Relaxed surfaces of TcZr7Sn16O48 (P-31m)

Miller indices refer to the conventional cell with roughly a = 10.5 Å, c = 9.1 Å. A slab's termination, or an adsorbate's site, needn't be the most stable one. Unless it was free, the lattice is the bulk crystal's, which may come from another functional.

A (10-11) slab (96 O, 32 Sn, 2 Tc and 14 Zr atoms, net moment 6 μB), relaxed in r2SCAN with the first 60 atoms held:
144
Lattice="10.5284 0 0 5.2642 12.8819 0 0 0 27.336" pbc="T T F"
O 6.129 12.054 11.249
O 11.394 12.065 11.238
O 8.765 5.629 11.254
O 3.539 5.65 11.275
Sn 5.267 10.188 11.536
Sn 10.528 10.217 11.548
Sn 2.644 3.789 11.557
Sn 7.887 3.793 11.554
O 1.756 1.934 11.833
O 7.008 1.949 11.843
O 4.401 8.315 11.83
O 9.642 8.369 11.828
Zr 2.632 0.013 12.08
Zr 7.896 0.013 12.08
Tc 5.264 6.454 12.08
Zr 10.528 6.454 12.08
O 11.415 4.538 12.333
O 6.127 4.592 12.331
O 8.773 10.974 12.327
O 14.049 10.958 12.317
Sn 5.262 2.72 12.625
Sn 10.528 2.69 12.612
Sn 7.885 9.118 12.603
Sn 13.169 9.115 12.607
O 9.663 0.842 12.923
O 4.399 0.854 12.911
O 6.99 7.257 12.885
O 12.292 7.279 12.907
O 3.514 3.483 13.395
O 8.782 3.484 13.385
O 6.148 9.914 13.381
O 11.419 9.913 13.386
O 4.401 6.199 13.941
O 9.642 6.197 13.995
O 12.284 12.644 14.001
O 7.008 12.654 14.016
O 6.124 2.398 14.469
O 11.388 2.397 14.47
O 8.752 8.82 14.451
O 14.025 8.831 14.462
Sn 7.885 6.972 14.745
Sn 13.169 6.975 14.742
Sn 5.264 0.539 14.759
Sn 10.526 0.552 14.788
O 7.014 5.133 15.048
O 12.275 5.143 15.047
O 9.638 11.583 15.059
O 14.909 11.588 15.058
Zr 2.632 3.227 15.301
Zr 7.896 3.227 15.301
Zr 5.264 9.668 15.301
Zr 10.528 9.668 15.301
O 6.148 7.748 15.543
O 11.419 7.753 15.542
O 3.517 1.311 15.554
O 8.778 1.321 15.553
Sn 5.267 5.902 15.813
Sn 10.528 5.914 15.842
Sn 7.887 12.361 15.859
Sn 13.172 12.364 15.856
O 12.124 5.965 7.624
O 9.484 12.419 7.608
O 14.756 12.42 7.615
O 6.849 6.002 7.655
O 3.696 2.363 8.031
O 8.966 2.364 8.028
O 6.326 8.801 8.041
O 11.583 8.796 8.018
Sn 2.781 0.629 8.388
Sn 8.051 0.63 8.387
Sn 5.406 7.081 8.438
Sn 10.68 7.057 8.388
O 12.325 11.589 8.545
O 9.688 5.145 8.566
O 4.432 5.151 8.565
O 7.061 11.587 8.551
O 0.952 1.296 8.849
O 6.219 1.297 8.841
O 3.57 7.745 8.844
Zr 5.166 3.236 8.947
Zr 10.434 3.232 8.945
O 8.852 7.734 8.855
Zr 7.81 9.675 8.93
Zr 13.05 9.672 8.933
Sn 2.673 5.859 9.306
Sn 7.927 5.854 9.319
Sn 5.297 12.281 9.295
Sn 10.56 12.289 9.285
O 1.832 4.005 9.711
O 7.084 3.993 9.698
O 4.447 10.42 9.688
O 9.724 10.429 9.69
O 3.585 0.258 10.234
O 8.849 0.261 10.236
O 11.487 6.703 10.238
O 6.183 6.695 10.296
O 4.395 2.974 10.78
O 9.651 2.977 10.776
O 7.032 9.408 10.76
O 12.288 9.406 10.772
O 4.367 4.079 16.216
O 9.633 4.087 16.206
O 6.998 10.532 16.216
O 12.258 10.537 16.23
O 0.849 0.306 16.648
O 6.142 0.297 16.605
O 3.515 6.721 16.575
O 8.761 6.729 16.599
O 1.684 2.991 17.142
O 6.936 3.004 17.148
O 4.303 9.44 17.149
O 9.566 9.461 17.152
O 6.084 5.719 17.683
O 11.352 5.705 17.697
O 8.734 12.176 17.697
O 14.014 12.156 17.702
Sn 10.514 3.85 18.108
Sn 5.232 3.873 18.14
Sn 7.858 10.349 18.14
Sn 13.14 10.313 18.138
Tc 0.069 0.05 18.408
Zr 2.749 6.476 18.429
Zr 7.995 6.469 18.44
Zr 5.381 0.032 18.451
O 9.618 1.945 18.468
O 4.318 1.958 18.589
O 12.21 8.411 18.553
O 6.952 8.451 18.576
O 6.072 11.096 18.796
O 8.748 4.549 18.851
O 3.448 4.556 18.851
O 11.371 11.009 18.876
Sn 2.467 2.577 18.978
Sn 7.776 2.621 18.973
Sn 5.115 9.092 18.992
Sn 10.376 9.085 18.992
O 1.537 0.806 19.315
O 6.864 0.899 19.347
O 4.222 7.34 19.331
O 9.459 7.349 19.346
O 11.57 3.649 19.792
O 6.341 3.713 19.782
O 14.205 10.134 19.812
O 8.949 10.181 19.796

A (10-11) slab (96 O, 32 Sn, 2 Tc and 14 Zr atoms, net moment 4 μB), relaxed in r2SCAN with the first 56 atoms held:
144
Lattice="10.5284 0 0 5.2642 12.8819 0 0 0 27.8275" pbc="T T F"
O 1.756 1.934 11.779
O 7.008 1.949 11.789
O 4.401 8.315 11.775
O 9.642 8.369 11.773
Zr 2.632 0.013 12.026
Zr 7.896 0.013 12.026
Tc 5.264 6.454 12.026
Zr 10.528 6.454 12.026
O 11.415 4.538 12.278
O 6.127 4.592 12.276
O 8.773 10.974 12.273
O 14.049 10.958 12.263
Sn 7.885 9.118 12.549
Sn 5.262 2.72 12.57
Sn 10.528 2.69 12.558
Sn 13.169 9.115 12.552
O 6.99 7.257 12.831
O 9.663 0.842 12.868
O 4.399 0.854 12.857
O 12.292 7.279 12.852
O 3.514 3.483 13.341
O 8.782 3.484 13.331
O 6.148 9.914 13.327
O 11.419 9.913 13.332
O 4.401 6.199 13.887
O 9.642 6.197 13.941
O 12.284 12.644 13.946
O 7.008 12.654 13.962
O 6.124 2.398 14.414
O 11.388 2.397 14.416
O 8.752 8.82 14.397
O 14.025 8.831 14.408
Sn 5.264 0.539 14.705
Sn 10.526 0.552 14.734
Sn 7.885 6.972 14.691
Sn 13.169 6.975 14.688
O 7.014 5.133 14.994
O 12.275 5.143 14.993
O 9.638 11.583 15.005
O 14.909 11.588 15.004
Zr 2.632 3.227 15.246
Zr 7.896 3.227 15.246
Zr 5.264 9.668 15.246
Zr 10.528 9.668 15.246
O 3.517 1.311 15.499
O 8.778 1.321 15.499
O 6.148 7.748 15.489
O 11.419 7.753 15.488
Sn 5.267 5.902 15.759
Sn 10.528 5.914 15.788
Sn 7.887 12.361 15.805
Sn 13.172 12.364 15.802
O 4.404 4.057 16.077
O 9.668 4.056 16.078
O 7.031 10.505 16.085
O 12.305 10.516 16.096
O 12.141 5.977 7.534
O 14.731 12.36 7.54
O 6.826 5.957 7.578
O 3.71 2.464 7.941
O 8.975 2.307 7.984
O 6.294 8.748 7.964
O 11.57 8.789 7.965
Sn 2.891 0.612 8.195
Sn 8.047 0.584 8.346
Sn 10.683 7.03 8.311
Sn 5.39 7.045 8.392
O 7.093 11.451 8.426
O 12.242 11.598 8.427
O 9.715 5.092 8.464
O 4.419 5.166 8.489
O 1.019 1.245 8.741
O 6.197 1.297 8.735
O 8.852 7.689 8.76
O 3.553 7.751 8.793
Zr 10.453 3.169 8.898
Zr 5.166 3.253 8.894
Zr 7.765 9.596 8.9
Zr 13.038 9.67 8.873
Sn 7.945 5.805 9.2
Sn 2.662 5.856 9.229
Sn 5.359 12.249 9.159
Sn 10.502 12.341 9.241
O 7.102 3.974 9.64
O 4.434 10.416 9.62
O 9.691 10.456 9.589
O 1.821 4.008 9.656
O 8.857 0.217 10.177
O 3.561 0.298 10.198
O 6.191 6.664 10.241
O 11.479 6.696 10.173
O 4.39 2.986 10.733
O 9.645 2.966 10.727
O 7.001 9.373 10.73
O 12.271 9.417 10.718
O 8.805 5.621 11.109
O 6.172 12.028 11.087
O 11.411 12.064 11.103
O 3.564 5.647 11.154
Sn 2.633 3.814 11.506
Sn 7.878 3.824 11.506
Sn 5.248 10.218 11.476
Sn 10.51 10.242 11.483
O 3.509 6.699 16.527
O 0.813 0.242 16.597
O 6.142 0.272 16.557
O 8.761 6.707 16.551
O 1.691 2.976 17.073
O 6.94 2.981 17.094
O 4.309 9.382 17.096
O 9.57 9.426 17.09
O 6.085 5.704 17.626
O 11.342 5.667 17.648
O 8.748 12.138 17.637
O 14.048 12.104 17.621
Sn 5.251 3.846 18.045
Sn 10.509 3.799 18.002
Sn 7.857 10.311 18.031
Sn 13.155 10.271 18.042
O 9.609 1.935 18.329
Zr 8.005 6.43 18.387
Zr 2.731 6.452 18.361
Zr 10.646 12.871 18.393
O 4.325 1.928 18.519
O 6.951 8.429 18.505
O 12.204 8.372 18.47
Tc 5.268 12.871 18.579
O 6.061 11.07 18.685
O 3.455 4.518 18.755
O 8.761 4.52 18.768
O 11.389 10.965 18.789
Sn 2.498 2.586 18.882
Sn 7.782 2.584 18.917
Sn 5.105 9.006 18.934
Sn 10.376 9.062 18.932
O 1.583 0.745 19.11
O 6.858 0.87 19.283
O 4.218 7.261 19.293
O 9.456 7.33 19.299
O 11.552 3.552 19.712
O 6.345 3.692 19.704
O 14.191 10.039 19.738
O 8.938 10.17 19.705
O 14.956 12.784 19.991

A (11-20) slab (96 O, 32 Sn, 2 Tc and 14 Zr atoms, net moment 6 μB), relaxed in r2SCAN with the first 50 atoms held:
144
Lattice="9.0999 0 0 0 18.2356 0 0 0 24.6934" pbc="T T F"
Sn 2.252 1.511 11.032
Sn 6.848 1.516 11.034
Zr 0 4.559 11.023
Zr 4.55 4.559 11.023
Sn 2.252 7.602 11.011
Sn 6.848 7.606 11.014
Sn 2.252 10.634 11.011
Sn 6.848 10.629 11.014
Zr 0 13.677 11.023
Zr 4.55 13.677 11.023
Sn 2.252 16.724 11.032
Sn 6.848 16.72 11.034
O 3.365 0 11.888
O 7.962 0 11.929
O 3.35 3.021 11.911
O 7.932 3.031 11.905
O 3.368 6.093 11.899
O 7.926 6.094 11.908
O 3.35 9.118 11.879
O 7.932 9.118 11.891
O 3.368 12.142 11.899
O 7.926 12.142 11.908
O 3.35 15.215 11.911
O 7.932 15.204 11.905
O 1.137 1.494 12.792
O 5.735 1.53 12.771
O 1.174 4.558 12.795
O 5.732 4.551 12.79
O 1.174 7.584 12.768
O 5.732 7.592 12.764
O 5.732 10.644 12.764
O 1.174 10.652 12.768
O 1.174 13.678 12.795
O 5.732 13.685 12.79
O 1.137 16.741 12.792
O 5.735 16.705 12.771
Tc 0 0 13.655
Zr 4.55 0 13.655
Sn 2.252 3.028 13.657
Sn 6.848 3.028 13.652
Sn 2.282 6.079 13.655
Sn 6.818 6.079 13.655
Zr 0 9.118 13.655
Zr 4.55 9.118 13.655
Sn 2.282 12.157 13.655
Sn 6.818 12.157 13.655
Sn 2.252 15.208 13.657
Sn 6.848 15.208 13.652
O 7.962 1.494 14.518
O 7.962 16.741 14.518
O 1.588 4.587 7.267
O 6.183 4.562 7.26
O 1.588 13.649 7.267
O 6.183 13.674 7.26
O 1.063 1.548 7.588
O 5.598 1.533 7.604
O 5.621 7.582 7.599
O 0.982 7.663 7.626
O 0.982 10.573 7.626
O 5.621 10.654 7.599
O 1.063 16.688 7.588
O 5.598 16.703 7.604
Zr 0.186 0 8.442
Sn 2.151 3.032 8.379
Sn 6.699 3.014 8.376
Sn 2.121 6.135 8.367
Sn 6.739 6.11 8.364
Sn 2.121 12.101 8.367
Sn 6.739 12.126 8.364
Sn 2.151 15.204 8.379
Sn 6.699 15.222 8.376
Zr 4.727 0 8.484
Tc 0.148 9.118 8.52
Zr 4.745 9.118 8.452
O 3.283 1.538 9.234
O 7.846 1.531 9.222
O 3.387 4.567 9.228
O 7.96 4.553 9.229
O 3.268 7.599 9.209
O 7.894 7.582 9.235
O 3.268 10.637 9.209
O 7.894 10.654 9.235
O 3.387 13.669 9.228
O 7.96 13.683 9.229
O 3.283 16.697 9.234
O 7.846 16.704 9.222
O 1.126 0 10.215
O 5.709 0 10.246
O 1.149 3.03 10.166
O 5.712 3.03 10.172
O 1.148 6.088 10.158
O 5.724 6.086 10.152
O 1.069 9.118 10.226
O 5.701 9.118 10.221
O 1.148 12.148 10.158
O 5.724 12.149 10.152
O 1.149 15.206 10.166
O 5.712 15.206 10.172
O 3.406 4.547 14.447
O 3.406 13.689 14.447
O 3.378 1.52 14.52
O 7.962 4.562 14.45
O 3.397 7.589 14.516
O 7.94 7.592 14.521
O 3.397 10.647 14.516
O 7.94 10.643 14.521
O 7.962 13.674 14.45
O 3.378 16.715 14.52
O 1.094 0 15.368
O 5.69 9.118 15.445
O 5.697 0 15.461
O 1.238 3.036 15.453
O 5.83 3.012 15.453
O 1.26 6.097 15.457
O 5.804 6.09 15.455
O 1.159 9.118 15.452
O 1.26 12.138 15.457
O 5.804 12.145 15.455
O 1.238 15.2 15.453
O 5.83 15.223 15.453
Zr 4.368 4.54 16.212
Zr 8.911 4.571 16.224
Zr 4.368 13.695 16.212
Zr 8.911 13.665 16.224
Sn 2.35 1.55 16.289
Sn 6.971 1.533 16.306
Sn 2.406 7.571 16.311
Sn 6.938 7.573 16.309
Sn 2.406 10.664 16.311
Sn 6.938 10.662 16.309
Sn 2.35 16.686 16.289
Sn 6.971 16.703 16.306
O 3.48 3.006 17.071
O 8.053 3.024 17.091
O 3.498 6.08 17.082
O 8.034 6.1 17.099
O 8.034 12.136 17.099
O 3.498 12.155 17.082
O 3.48 15.23 17.071
O 8.053 15.211 17.091
O 2.788 0 17.425
O 7.493 0 17.438
O 2.949 9.118 17.419
O 7.465 9.118 17.424
